Relaxed crystal structures

Li2CaHfF8 (I-4), relaxed in HSE06:
{"group": "I-4", "cell": {"a": 5.112, "c": 10.553}, "sites": [["Li", "2a", 0, 0, 0], ["Li", "2c", 0, 0.5, 0.25], ["Ca", "2b", 0, 0, 0.5], ["Hf", "2d", 0, 0.5, 0.75], ["F", "8g", 0.1461, 0.2887, 0.9108], ["F", "8g", 0.1852, 0.7865, 0.3197]]}

CaAl2F8 (C222), relaxed in HSE06:
{"group": "C222", "cell": {"a": 5.128, "b": 12.615, "c": 5.125}, "sites": [["Ca", "2a", 0, 0, 0], ["Al", "4k", 0.25, 0.25, 0.253], ["F", "4g", 0, 0.2585, 0], ["F", "4h", 0, 0.2601, 0.5], ["F", "8l", 0.2176, 0.1093, 0.2437]]}

CaSc2F8 (C222), relaxed in HSE06:
{"group": "C222", "cell": {"a": 5.694, "b": 13.422, "c": 5.698}, "sites": [["Ca", "2a", 0, 0, 0], ["Sc", "4k", 0.25, 0.25, 0.2504], ["F", "4g", 0, 0.2675, 0], ["F", "4h", 0, 0.2663, 0.5], ["F", "8l", 0.188, 0.1036, 0.2227]]}

NaCaF3 (P63/mmc), relaxed in HSE06:
{"group": "P6_3/mmc", "cell": {"a": 3.835, "c": 13.072}, "sites": [["Na", "2a", 0, 0, 0], ["Ca", "2c", "1/3", "2/3", 0.25], ["F", "2b", 0, 0, 0.25], ["F", "4f", "1/3", "2/3", 0.086]]}

CaAlZrF9 (P1), relaxed in HSE06:
{"group": "P1", "cell": {"a": 5.643, "b": 5.224, "c": 7.156, "alpha": 101.9, "beta": 111.42, "gamma": 89.27}, "sites": [["Al", "1a", 0, 0, 0], ["Zr", "1a", 0.5249, 0.5306, 0.058], ["Ca", "1a", 0.5381, 0.152, 0.502], ["F", "1a", 0.2258, 0.2605, 0.0121], ["F", "1a", 0.7781, 0.7304, -0.0262], ["F", "1a", 0.2147, 0.7516, 0.945], ["F", "1a", 0.7918, 0.2527, 0.0629], ["F", "1a", 0.1553, 0.0149, 0.2657], ["F", "1a", 0.8386, 0.9952, 0.7375], ["F", "1a", 0.417, 0.3737, 0.7504], ["F", "1a", 0.5958, 0.4446, 0.3382], ["F", "1a", 0.63, 0.8735, 0.2613]]}

CaBe2F6 (C2), relaxed in HSE06:
{"group": "C2", "cell": {"a": 10.276, "b": 4.249, "c": 5.666, "beta": 73.86}, "sites": [["Ca", "2a", 0, 0.47, 0], ["Be", "4c", 0.2525, 0.4021, 0.3416], ["F", "4c", 0.2263, 0.5415, 0.6109], ["F", "4c", 0.1335, 0.4617, 0.2432], ["F", "4c", 0.3892, 0.4956, 0.1696]]}

CaBe3F8 (C2), relaxed in HSE06:
{"group": "C2", "cell": {"a": 13.643, "b": 4.589, "c": 6.615, "beta": 59.03}, "sites": [["Ca", "2b", 0, 0.91, 0.5], ["Be", "2a", 0, 0.613, 0], ["Be", "4c", 0.1768, 0.4127, 0.0657], ["F", "4c", 0.1059, 0.4155, 0.9458], ["F", "4c", 0.9684, 0.7871, 0.2213], ["F", "4c", 0.1098, 0.2945, 0.3139], ["F", "4c", 0.21, 0.7368, 0.0904]]}
